Relaxed point defects in AgSrAsO4 (Cmcm)

Each is one defect in a periodic cell, named by the atoms that it adds and removes. Nearby atoms may have rearranged, and its site needn't be the most stable one. Unless it was free, the lattice is the bulk crystal's, which may come from another functional.

One O vacancy (Ag12As12O47Sr12, charge +2), loosely relaxed in r2SCAN:
83
Lattice="0 9.6766 0 -9.1498 4.8383 0 0 0 14.4115" pbc="T T T"
Sr -3.099 4.867 0.008
Sr -6.046 9.705 0.008
O -2.99 2.449 0.478
O -6.154 7.286 0.481
O -9.144 12.009 0.553
Ag -9.147 7.899 1.387
O -1.353 5.063 1.811
O -7.539 5.265 1.81
Ag -3.098 7.916 1.752
O -7.797 9.893 1.812
O -1.612 10.104 1.811
Ag -6.044 12.751 1.754
O -4.793 5.281 1.853
As -6.173 6.292 1.854
O -4.358 10.128 1.853
As -9.147 10.942 1.866
As -2.976 11.135 1.854
O -2.882 2.422 3.249
O -6.265 7.256 3.249
O -9.146 11.829 3.315
Sr 0 9.399 3.534
Sr -3.086 4.882 3.608
Sr -6.06 9.718 3.608
O -3.065 7.344 3.989
O -6.085 12.182 3.993
As -6.111 3.471 5.388
O -7.499 4.478 5.37
O -4.766 4.519 5.415
O -1.337 4.479 5.383
As -9.146 8.232 5.417
As -3.037 8.307 5.385
O -7.797 9.304 5.388
O -1.649 9.313 5.371
O -4.381 9.357 5.413
Ag -3.027 1.833 5.463
Ag -6.149 6.669 5.46
Ag -0.006 6.554 5.553
O -3.012 7.323 6.769
O -6.137 12.167 6.774
O -0.004 2.541 6.915
Sr -3.088 4.874 7.207
Sr 0 9.639 7.2
Sr -6.057 9.715 7.206
O -3.053 2.447 7.669
O -6.088 7.285 7.662
O -9.147 12.035 7.663
Ag -0.006 2.973 8.953
O -1.351 5.139 9
O -4.769 5.219 9.009
O -7.506 5.295 8.996
As -6.105 6.285 9.031
Ag -3.005 7.902 8.988
O -7.8 9.966 8.997
O -4.378 10.056 9.006
O -1.643 10.127 9.001
As -9.147 11.024 9.036
As -3.043 11.119 9.036
Ag -6.132 12.747 8.991
O -3.053 2.389 10.437
O -6.096 7.231 10.432
O -9.142 12.015 10.406
Sr -3.081 4.843 10.812
Sr -6.065 9.679 10.81
Sr -9.147 14.51 10.827
O 0 2.551 11.033
O -3.047 7.303 11.185
O -6.095 12.142 11.184
As -9.149 8.265 12.488
As -6.096 3.43 12.579
O -7.467 4.445 12.59
O -1.363 4.443 12.611
O -4.744 4.47 12.609
As -3.047 8.269 12.58
O -7.779 9.275 12.611
O -4.403 9.305 12.608
O -1.677 9.283 12.592
Ag -3.014 1.806 12.672
Ag -6.146 6.637 12.671
Ag -9.148 11.436 12.668
O -9.148 7.093 13.71
O -3.044 7.285 13.964
O -6.103 12.124 13.964
Sr 0 9.569 14.391

O in place of one As atom (Ag12As11O49Sr12, charge -1), loosely relaxed in r2SCAN:
84
Lattice="0 9.6766 0 -9.1498 4.8383 0 0 0 14.4115" pbc="T T T"
O -3.217 2.24 0.39
O -6.126 7.067 0.398
O -0.144 7.56 0.732
Ag -9.041 9.037 1.709
O -7.446 5.049 1.771
O -4.73 5.095 1.82
O -1.692 5.156 1.779
As -6.094 6.098 1.794
Ag -2.786 7.661 1.763
O -4.289 9.782 1.822
O -1.602 10.111 1.773
O -7.315 10.153 1.779
As -3.068 10.97 1.793
Ag -6.446 12.431 1.76
O -0.031 6.782 1.883
O -0.167 7.553 3.018
O -3.152 2.259 3.187
O -6.186 7.067 3.187
Sr -3.042 4.71 3.624
Sr -9.112 5.156 3.589
Sr -6.018 9.527 3.619
O -0.066 2.68 4.014
O -3.12 7.187 4.074
O -6.146 11.993 4.108
O -1.594 9.177 5.335
Ag -9.109 11.53 5.261
Ag -3.146 1.766 5.405
As -6.14 3.362 5.425
O -7.512 4.385 5.383
O -4.777 4.397 5.444
Ag -5.997 6.576 5.411
As -3 8.206 5.41
As -0.003 3.543 5.453
O -1.34 4.609 5.517
O -4.33 9.282 5.481
O -7.772 9.393 5.47
O -9.148 7.331 6.791
O -2.995 7.257 6.814
O -6.137 12.104 6.839
Sr -0.005 0.017 7.181
Sr -3.069 4.837 7.231
Sr -6.084 9.679 7.227
O -3.066 2.384 7.603
O -6.072 7.232 7.6
O -9.142 12.123 7.74
O -4.757 5.235 9.025
O -1.364 5.199 9.013
O -7.493 5.284 8.995
As -6.106 6.278 9.001
Ag -3.01 7.882 8.956
O -7.795 10.02 9.007
O -4.396 10.058 9.023
O -1.666 10.096 8.992
As -3.047 11.1 8.999
Ag -6.141 12.732 8.95
Ag -0.007 3.033 9.069
As -9.147 11.076 9.072
O -3.036 2.42 10.369
O -6.102 7.275 10.371
O -9.132 11.952 10.518
Sr -3.053 4.866 10.814
Sr -0.008 9.575 10.775
Sr -6.108 9.718 10.814
O -3.013 7.302 11.113
O -6.113 12.162 11.08
O -0.005 2.379 11.309
As -6.149 3.373 12.521
O -1.341 4.536 12.537
As -2.998 8.209 12.541
O -4.337 9.274 12.521
Ag -3.105 1.759 12.566
As -0.005 3.47 12.613
O -7.498 4.422 12.573
O -4.777 4.392 12.569
Ag -6.044 6.583 12.561
O -1.615 9.209 12.625
O -7.767 9.309 12.583
Ag -9.088 11.406 13.047
O -6.223 11.959 13.803
O -3.059 7.155 13.857
O -0.07 2.643 14.079
Sr -3.093 4.693 14.396
Sr -9.117 5.097 14.371
Sr -5.963 9.522 14.397
